Relaxed structures: F-43m CdS(111)B on F-43m AlAs(111)A

4 cells of CdS(111)B on 4 of AlAs(111)A, with [1-10] along [10-1]; the film is strained by −3.3% and −3.3% in the plane and +3.2% along its normal. The learned potential PET-MAD placed the film on the substrate, for up to three pairs of terminations. DFT then relaxed up to 6 Å on each side of the interface, with the rest of the substrate held and the rest of the film rigid, and the same atoms of each slab alone.

The interface (28 Al, 28 As, 28 Cd and 28 S atoms), relaxed in r2SCAN+rVV10:
112
Lattice="8.0146 0 0 4.0073 6.9409 0 0 0 60.48" pbc="T T F"
Al 8.012 4.636 7.83
As 4.006 2.316 8.594
As 8.014 2.434 8.827
As 6.104 5.73 8.83
As 9.919 5.732 8.829
Al 8.009 0.007 9.331
Al 4.006 0.179 9.717
Al 2.153 3.388 9.713
Al 5.858 3.384 9.713
As 0 0 11.909
As 4.008 0.005 12.141
As 2.009 3.467 12.139
As 6.006 3.466 12.139
Al 2.004 1.157 12.888
Al 6.011 1.157 12.888
Al 4.007 4.627 12.888
Al 8.015 4.627 12.888
As 2.004 1.157 15.342
As 6.011 1.157 15.342
As 4.007 4.627 15.342
As 8.015 4.627 15.342
Al 4.007 2.314 16.16
Al 8.015 2.314 16.16
Al 6.011 5.784 16.16
Al 10.018 5.784 16.16
As 4.007 2.314 18.614
As 8.015 2.314 18.614
As 6.011 5.784 18.614
As 10.018 5.784 18.614
Al 0 0 19.432
Al 4.007 0 19.432
Al 2.004 3.47 19.432
Al 6.011 3.47 19.432
As 0 0 21.886
As 4.007 0 21.886
As 2.004 3.47 21.886
As 6.011 3.47 21.886
Al 2.004 1.157 22.704
Al 6.011 1.157 22.704
Al 4.007 4.627 22.704
Al 8.015 4.627 22.704
As 8.019 4.628 25.127
As 2.01 1.159 25.169
As 6.021 1.158 25.17
As 4.014 4.633 25.17
Al 4.016 2.317 25.985
Al 8.024 2.334 25.98
Al 6.034 5.78 25.98
Al 10.008 5.777 25.977
As 8.03 2.389 28.414
As 9.95 5.742 28.411
As 6.087 5.756 28.413
As 4.025 2.322 28.469
Al 6.059 3.495 29.181
Al 10.005 3.486 29.184
Cd 4.004 6.936 29.247
Al 8.024 6.918 29.184
S 2.013 3.479 31.532
S 6.035 3.48 31.529
S 8.03 6.939 31.532
S 0.015 0.004 31.808
Cd 4.026 2.32 32.493
Cd 8.031 2.344 32.556
Cd 6.049 5.777 32.556
Cd 10.012 5.776 32.557
S 4.02 2.312 35.022
S 8.027 2.323 35.077
S 6.033 5.776 35.077
S 10.021 5.776 35.079
Cd 2.017 1.156 36.018
Cd 6.025 1.156 36.018
Cd 4.021 4.626 36.018
Cd 8.028 4.626 36.018
S 2.017 1.155 38.537
S 6.024 1.155 38.537
S 4.021 4.625 38.537
S 8.028 4.625 38.537
Cd 2.017 3.469 39.509
Cd 6.025 3.469 39.509
Cd 4.021 6.94 39.509
Cd 8.028 6.94 39.509
S 2.017 3.469 42.028
S 6.025 3.469 42.028
S 4.021 6.939 42.028
S 8.028 6.939 42.028
Cd 4.021 2.312 43.001
Cd 8.028 2.312 43.001
Cd 6.025 5.783 43.001
Cd 10.032 5.783 43.001
S 4.021 2.312 45.519
S 8.028 2.312 45.519
S 6.025 5.782 45.519
S 10.032 5.782 45.519
Cd 2.017 1.156 46.492
Cd 6.025 1.156 46.492
Cd 4.021 4.626 46.492
Cd 8.028 4.626 46.492
S 6.022 1.143 48.989
S 4.021 4.615 48.991
S 8.03 4.614 48.991
S 2.015 1.151 49.052
Cd 6.026 3.458 49.929
Cd 10.034 3.501 50.015
Cd 8.056 6.911 50.002
Cd 12.004 6.912 50.003
S 6.031 3.448 52.477
S 10.039 3.753 52.538
S 8.297 6.761 52.523
S 11.771 6.765 52.525
Cd 6.025 5.955 52.649
Cd 3.864 2.193 52.652
Cd 8.201 2.195 52.651

The strained slab of F-43m CdS(111)B alone (28 Cd and 28 S atoms), relaxed in r2SCAN+rVV10:
56
Lattice="8.0146 0 0 4.0073 6.9409 0 0 0 35.84" pbc="T T F"
Cd 8.028 4.629 6.807
S 4.02 6.935 7.74
S 6.085 3.502 7.88
S 9.97 3.501 7.883
S 8.029 6.87 7.891
Cd 4.023 2.316 8.71
Cd 8.029 2.142 8.934
Cd 5.88 5.866 8.938
Cd 10.178 5.863 8.938
S 4.021 2.309 11.285
S 8.029 2.309 11.437
S 6.025 5.779 11.439
S 10.033 5.779 11.439
Cd 2.02 1.153 12.354
Cd 6.027 1.153 12.354
Cd 4.023 4.624 12.354
Cd 8.031 4.624 12.354
S 2.019 1.152 14.872
S 6.027 1.152 14.872
S 4.023 4.623 14.872
S 8.03 4.623 14.872
Cd 2.02 3.467 15.845
Cd 6.027 3.467 15.845
Cd 4.023 6.937 15.845
Cd 8.031 6.937 15.845
S 2.019 3.466 18.363
S 6.027 3.466 18.363
S 4.023 6.936 18.363
S 8.03 6.936 18.363
Cd 4.023 2.31 19.336
Cd 8.031 2.31 19.336
Cd 6.027 5.78 19.336
Cd 10.034 5.78 19.336
S 4.023 2.309 21.855
S 8.03 2.309 21.855
S 6.027 5.78 21.855
S 10.034 5.78 21.855
Cd 2.02 1.153 22.828
Cd 6.027 1.153 22.828
Cd 4.023 4.624 22.828
Cd 8.031 4.624 22.828
S 6.025 1.141 25.325
S 4.024 4.612 25.326
S 8.033 4.611 25.326
S 2.018 1.148 25.388
Cd 6.029 3.455 26.265
Cd 3.992 6.91 26.338
Cd 8.058 6.909 26.338
Cd 2.022 3.498 26.351
S 6.033 3.445 28.813
S 10.042 3.751 28.873
S 8.3 6.759 28.858
S 11.774 6.763 28.861
Cd 3.866 2.19 28.987
Cd 8.203 2.192 28.987
Cd 6.028 5.953 28.985

The interface (28 Al, 28 As, 28 Cd and 28 S atoms), relaxed in r2SCAN+rVV10:
112
Lattice="8.0146 0 0 4.0073 6.9409 0 0 0 60.48" pbc="T T F"
As 4.052 2.343 6.925
As 7.966 2.342 6.926
As 6.01 5.733 6.925
Al 0.438 0.255 8.003
Al 3.571 0.254 8.003
Al 2.001 2.975 8
Al 6.008 3.475 7.974
As 6.01 3.473 10.436
As 10.016 3.497 10.406
As 8.032 6.933 10.409
As 12.004 6.933 10.409
Al 2.002 1.162 11.23
Al 6.01 1.178 11.224
Al 4.021 4.622 11.225
Al 7.997 4.621 11.225
As 2.004 1.157 13.688
As 6.011 1.157 13.688
As 4.007 4.627 13.688
As 8.015 4.627 13.688
Al 4.007 2.314 14.506
Al 8.015 2.314 14.506
Al 6.011 5.784 14.506
Al 10.018 5.784 14.506
As 4.007 2.314 16.96
As 8.015 2.314 16.96
As 6.011 5.784 16.96
As 10.018 5.784 16.96
Al 0 0 17.778
Al 4.007 0 17.778
Al 2.004 3.47 17.778
Al 6.011 3.47 17.778
As 0 0 20.232
As 4.007 0 20.232
As 2.004 3.47 20.232
As 6.011 3.47 20.232
Al 2.004 1.157 21.049
Al 6.011 1.157 21.049
Al 4.007 4.627 21.049
Al 8.015 4.627 21.049
As 2.004 1.157 23.504
As 6.011 1.157 23.504
As 4.007 4.627 23.504
As 8.015 4.627 23.504
Al 4.008 2.314 24.331
Al 8.016 2.321 24.314
Al 6.018 5.781 24.314
Al 10.013 5.781 24.314
As 4.011 2.31 26.804
As 8.019 2.318 26.76
As 6.022 5.777 26.76
As 10.016 5.777 26.76
Al 6.027 3.474 27.59
Al 10.012 3.474 27.593
Al 4.013 6.938 27.558
Al 8.02 6.925 27.593
As 0.016 0.002 29.923
S 6.039 3.48 29.878
S 10.005 3.483 29.883
S 8.028 6.908 29.883
Cd 4.016 2.308 30.803
Cd 8.024 2.285 30.924
Cd 5.997 5.797 30.925
Cd 10.064 5.8 30.925
S 4.024 2.302 33.337
S 8.03 2.323 33.442
S 6.044 5.762 33.442
S 10.015 5.761 33.442
Cd 2.032 1.152 34.355
Cd 6.02 1.151 34.356
Cd 4.024 4.606 34.356
Cd 8.03 4.616 34.399
S 2.022 1.141 36.894
S 6.029 1.141 36.894
S 4.025 4.611 36.894
S 8.033 4.611 36.894
Cd 2.022 3.455 37.866
Cd 6.029 3.455 37.866
Cd 4.026 6.926 37.866
Cd 8.033 6.926 37.866
S 2.022 3.454 40.385
S 6.029 3.454 40.385
S 4.025 6.925 40.385
S 8.033 6.925 40.385
Cd 4.026 2.298 41.358
Cd 8.033 2.298 41.358
Cd 6.029 5.769 41.358
Cd 10.037 5.769 41.358
S 4.025 2.298 43.876
S 8.033 2.298 43.876
S 6.029 5.768 43.876
S 10.036 5.768 43.876
Cd 2.022 1.141 44.849
Cd 6.029 1.141 44.849
Cd 4.026 4.612 44.849
Cd 8.033 4.612 44.849
S 2.022 1.141 47.367
S 6.029 1.141 47.367
S 4.025 4.611 47.367
S 8.033 4.611 47.367
Cd 6.037 3.462 48.25
Cd 8.032 6.917 48.24
Cd 2.012 3.462 48.252
Cd 4.025 6.924 48.587
S 6.095 3.46 50.733
S 9.997 3.466 50.736
S 8.046 6.827 50.722
Cd 4.036 2.265 50.971
S 4.035 6.907 51.367
Cd 8.047 2.492 52.062
Cd 6.225 5.639 52.054
Cd 9.865 5.641 52.066
S 8.046 4.594 53.576

The strained slab of F-43m CdS(111)B alone (28 Cd and 28 S atoms), relaxed in r2SCAN+rVV10:
56
Lattice="8.0146 0 0 4.0073 6.9409 0 0 0 38.4" pbc="T T F"
S 4.029 0.058 7.319
S 2.075 3.421 7.32
S 5.962 3.427 7.32
Cd 4.021 2.303 8.417
Cd 8.025 2.708 8.404
Cd 6.382 5.572 8.402
Cd 9.687 5.569 8.405
S 8.038 2.281 10.896
S 6.021 5.779 10.897
S 10.061 5.78 10.896
S 4.03 2.3 10.954
Cd 2.037 1.148 11.869
Cd 6.027 1.149 11.87
Cd 4.035 4.604 11.869
Cd 8.043 4.614 11.868
S 2.041 1.138 14.392
S 6.049 1.138 14.392
S 4.045 4.608 14.392
S 8.052 4.608 14.392
Cd 2.042 3.452 15.364
Cd 6.049 3.452 15.364
Cd 4.045 6.922 15.364
Cd 8.053 6.922 15.364
S 2.041 3.451 17.883
S 6.049 3.451 17.883
S 4.045 6.922 17.883
S 8.052 6.922 17.883
Cd 4.045 2.295 18.856
Cd 8.053 2.295 18.856
Cd 6.049 5.766 18.856
Cd 10.056 5.766 18.856
S 4.045 2.294 21.374
S 8.052 2.294 21.374
S 6.049 5.765 21.374
S 10.056 5.765 21.374
Cd 2.042 1.138 22.347
Cd 6.049 1.138 22.347
Cd 4.045 4.609 22.347
Cd 8.053 4.609 22.347
S 2.041 1.138 24.865
S 6.049 1.138 24.865
S 4.045 4.608 24.865
S 8.052 4.608 24.865
Cd 2.032 3.459 25.75
Cd 6.057 3.458 25.748
Cd 8.052 6.914 25.738
Cd 4.045 6.921 26.085
S 2.002 3.463 28.234
S 6.115 3.457 28.231
S 8.066 6.824 28.22
Cd 4.056 2.262 28.469
S 4.055 6.904 28.865
Cd 8.067 2.489 29.56
Cd 6.245 5.636 29.552
Cd 9.884 5.638 29.564
S 8.065 4.591 31.074

The interface (28 Al, 28 As, 28 Cd and 28 S atoms), relaxed in r2SCAN+rVV10:
112
Lattice="8.0146 0 0 4.0073 6.9409 0 0 0 60.48" pbc="T T F"
Al 8.012 4.636 6.749
As 4.006 2.316 7.513
As 8.014 2.434 7.746
As 6.104 5.73 7.749
As 9.919 5.732 7.747
Al 8.009 0.007 8.25
Al 4.006 0.179 8.635
Al 2.153 3.388 8.632
Al 5.858 3.384 8.632
As 0 0 10.827
As 4.008 0.005 11.06
As 2.009 3.467 11.058
As 6.006 3.466 11.058
Al 2.004 1.157 11.807
Al 6.011 1.157 11.807
Al 4.007 4.627 11.807
Al 8.015 4.627 11.807
As 2.004 1.157 14.261
As 6.011 1.157 14.261
As 4.007 4.627 14.261
As 8.015 4.627 14.261
Al 4.007 2.314 15.079
Al 8.015 2.314 15.079
Al 6.011 5.784 15.079
Al 10.018 5.784 15.079
As 4.007 2.314 17.533
As 8.015 2.314 17.533
As 6.011 5.784 17.533
As 10.018 5.784 17.533
Al 0 0 18.351
Al 4.007 0 18.351
Al 2.004 3.47 18.351
Al 6.011 3.47 18.351
As 0 0 20.805
As 4.007 0 20.805
As 2.004 3.47 20.805
As 6.011 3.47 20.805
Al 2.004 1.157 21.623
Al 6.011 1.157 21.623
Al 4.007 4.627 21.623
Al 8.015 4.627 21.623
As 2.009 1.155 24.071
As 6.017 1.151 24.075
As 4.009 4.628 24.075
As 8.017 4.626 24.074
Al 4.015 2.313 24.883
Al 8.021 2.306 24.911
Al 6.009 5.787 24.913
Al 10.025 5.783 24.921
As 4.022 2.312 27.336
As 8.037 2.274 27.351
As 5.986 5.814 27.354
As 10.029 5.781 27.355
Al 2.017 3.464 28.148
Al 8.022 6.938 28.147
Al 6.018 3.467 28.156
S 6.103 3.51 30.419
S 9.953 3.498 30.414
S 8.018 6.85 30.413
Cd 8.026 1.74 31.034
Cd 10.503 6.05 31.029
Cd 5.532 6.059 31.035
Cd 4.023 2.309 31.219
S 8.021 2.283 33.565
S 6.004 5.775 33.565
S 10.029 5.77 33.561
S 4.016 2.298 33.713
Cd 8.017 4.609 34.51
Cd 1.979 1.122 34.573
Cd 6.055 1.116 34.572
Cd 4.011 4.655 34.572
S 1.999 1.133 37.082
S 6.006 1.133 37.082
S 4.003 4.604 37.082
S 8.01 4.604 37.082
Cd 1.999 3.448 38.055
Cd 6.007 3.448 38.055
Cd 4.003 6.918 38.055
Cd 8.01 6.918 38.055
S 1.999 3.447 40.573
S 6.006 3.447 40.573
S 4.003 6.917 40.573
S 8.01 6.917 40.573
Cd 4.003 2.291 41.546
Cd 8.01 2.291 41.546
Cd 6.007 5.761 41.546
Cd 10.014 5.761 41.546
S 4.003 2.29 44.065
S 8.01 2.29 44.065
S 6.006 5.761 44.065
S 10.014 5.761 44.065
Cd 1.999 1.134 45.037
Cd 6.007 1.134 45.037
Cd 4.003 4.604 45.037
Cd 8.01 4.604 45.037
S 1.999 1.133 47.556
S 6.006 1.133 47.556
S 4.003 4.604 47.556
S 8.01 4.604 47.556
Cd 6.015 3.454 48.438
Cd 10.004 3.455 48.44
Cd 8.01 6.909 48.429
Cd 4.002 6.916 48.775
S 6.073 3.452 50.921
S 9.974 3.459 50.925
S 8.024 6.82 50.91
Cd 4.014 2.258 51.16
S 4.012 6.899 51.556
Cd 6.203 5.631 52.243
Cd 8.025 2.484 52.251
Cd 9.842 5.634 52.254
S 8.023 4.587 53.765
